Relaxed surfaces of BaAl2C2 (I4/mmm)

Miller indices refer to the conventional cell with roughly a = 3.7 Å, c = 10.2 Å. A slab's termination, or an adsorbate's site, needn't be the most stable one. Unless it was free, the lattice is the bulk crystal's, which may come from another functional.

A (001) slab (12 Al, 6 Ba and 12 C atoms), relaxed in r2SCAN:
30
Lattice="5.149 0 0 0 5.149 0 0 0 33.4295" pbc="T T F"
Ba 0 0 8.244
C 2.574 0 9.919
C 0 2.574 9.92
Al 1.307 1.306 10.839
Al 3.842 1.306 10.839
Al 1.307 3.842 10.839
Al 3.842 3.842 10.839
C 0 0 11.737
C 2.574 2.574 11.843
Ba 2.574 0 13.772
Ba 0 2.574 13.766
C 0 0 15.767
C 2.574 2.574 15.781
Al 1.288 1.287 16.715
Al 3.861 1.287 16.715
Al 1.288 3.862 16.715
Al 3.861 3.862 16.715
C 2.574 0 17.649
C 0 2.574 17.662
Ba 0 0 19.664
Ba 2.574 2.574 19.658
C 2.574 0 21.586
C 0 2.574 21.692
Al 1.307 1.268 22.591
Al 3.842 1.268 22.591
Al 1.307 3.881 22.591
Al 3.842 3.881 22.591
C 0 0 23.509
C 2.574 2.574 23.51
Ba 0 2.574 25.185
